Relaxed surfaces of Si2Te3 (P-31m)

Miller indices refer to the conventional cell with roughly a = 6.8 Å, c = 7.4 Å. A slab's termination, or an adsorbate's site, needn't be the most stable one. Unless it was free, the lattice is the bulk crystal's, which may come from another functional.

A (0001) slab (8 Si and 12 Te atoms), relaxed in r2SCAN+rVV10:
20
Lattice="6.7806 0 0 -3.3903 5.8722 0 0 0 25.0039" pbc="T T F"
Te 2.418 0 7.135
Te -1.209 2.094 7.135
Te 2.181 3.778 7.135
Si 0 0 7.818
Si 3.39 1.957 8.944
Si 0 3.915 8.944
Si 0 0 10.103
Te 4.359 0 10.766
Te 1.211 2.097 10.766
Te -2.18 3.775 10.766
Te 2.421 0 14.237
Te -1.211 2.097 14.237
Te 2.18 3.775 14.237
Si 0 0 14.901
Si 3.39 1.957 16.06
Si 0 3.915 16.06
Si 0 0 17.186
Te 4.362 0 17.869
Te 1.209 2.094 17.869
Te -2.181 3.778 17.869

A (10-13) slab (20 Si and 30 Te atoms), relaxed in r2SCAN+rVV10:
50
Lattice="6.7806 0 0 3.3903 18.9957 0 0 0 27.9887" pbc="T T F"
Te 5.224 17.893 7.473
Te 8.938 15.7 7.723
Si 6.558 15.963 8.536
Te 5.55 13.676 8.596
Si 3.343 17.475 9.155
Te 2.189 12.008 9.33
Te 5.792 10.081 10.066
Te 8.268 18.916 10.196
Si 3.383 14.223 10.394
Si 6.933 16.766 10.643
Si 3.383 10.295 10.733
Te 2.161 8.107 10.864
Si 6.774 12.567 11.042
Te 4.531 17.034 11.399
Te 5.559 6.56 11.514
Te 7.964 15.028 12.113
Te 2.423 4.627 12.313
Si 6.779 8.926 12.491
Te 4.566 13.351 12.688
Si 6.781 4.889 12.936
Si 3.375 11.143 12.854
Te 5.575 2.696 13.113
Si 3.381 7.115 13.254
Te 7.739 11.432 13.452
Te 2.186 1.155 13.71
Te 4.594 9.478 14.279
Te 9.212 18.197 14.537
Si 3.4 3.518 14.735
Te 7.986 7.937 14.876
Si 6.78 5.745 15.053
Si 6.796 18.486 15.134
Te 5.604 16.278 15.3
Si 6.782 1.707 15.498
Te 4.357 6.007 15.675
Te 8.987 14.601 15.876
Te 1.222 4.073 16.475
Te 5.64 12.594 16.59
Si 3.397 17.062 16.947
Te 4.62 2.526 17.124
Si 3.398 0.338 17.256
Si 3.238 12.863 17.345
Si 6.788 15.406 17.595
Te 8.683 10.713 17.793
Te 0.989 0.552 17.922
Te 7.981 17.621 18.659
Si 6.828 12.154 18.834
Te 4.621 15.953 19.393
Si 3.613 13.666 19.453
Te 8.014 13.929 20.265
Te 4.947 11.736 20.516

A (10-12) slab (16 Si and 24 Te atoms), relaxed in r2SCAN+rVV10:
40
Lattice="6.7806 0 0 0 13.7268 0 0 0 28.6622" pbc="T T F"
Te 1.839 13.689 7.381
Te 5.554 11.561 7.994
Si 3.174 11.961 8.748
Si 6.736 13.552 9.106
Te 2.164 9.717 9.183
Te 4.882 1.421 9.892
Te 5.593 8.19 10.18
Si 3.546 13.102 10.693
Si 0.003 10.55 10.866
Te 2.411 6.409 11.223
Te 1.141 13.483 11.395
Si 0.004 6.739 11.849
Si 3.394 9.034 11.778
Te 5.56 4.605 12.341
Te 4.581 11.634 12.431
Te 2.175 3.19 13.182
Te 1.18 10.068 13.28
Si 3.4 5.682 13.795
Si 6.775 7.917 13.806
Te 5.815 1.396 14.315
Te 4.356 8.294 14.347
Si 3.396 1.774 14.856
Si 6.771 4.008 14.867
Te 2.21 13.349 15.383
Te 1.215 6.5 15.48
Te 5.589 11.783 16.231
Te 4.611 5.085 16.321
Si 3.386 2.952 16.813
Si 6.777 0.657 16.884
Te 2.249 9.934 17.267
Te 0.979 3.282 17.44
Si 3.387 12.867 17.796
Si 6.625 10.316 17.969
Te 4.578 1.501 18.483
Te 5.289 8.27 18.77
Te 1.227 13.7 19.479
Si 3.435 9.865 19.556
Si 0.216 11.456 19.914
Te 4.617 11.857 20.668
Te 1.551 9.728 21.281
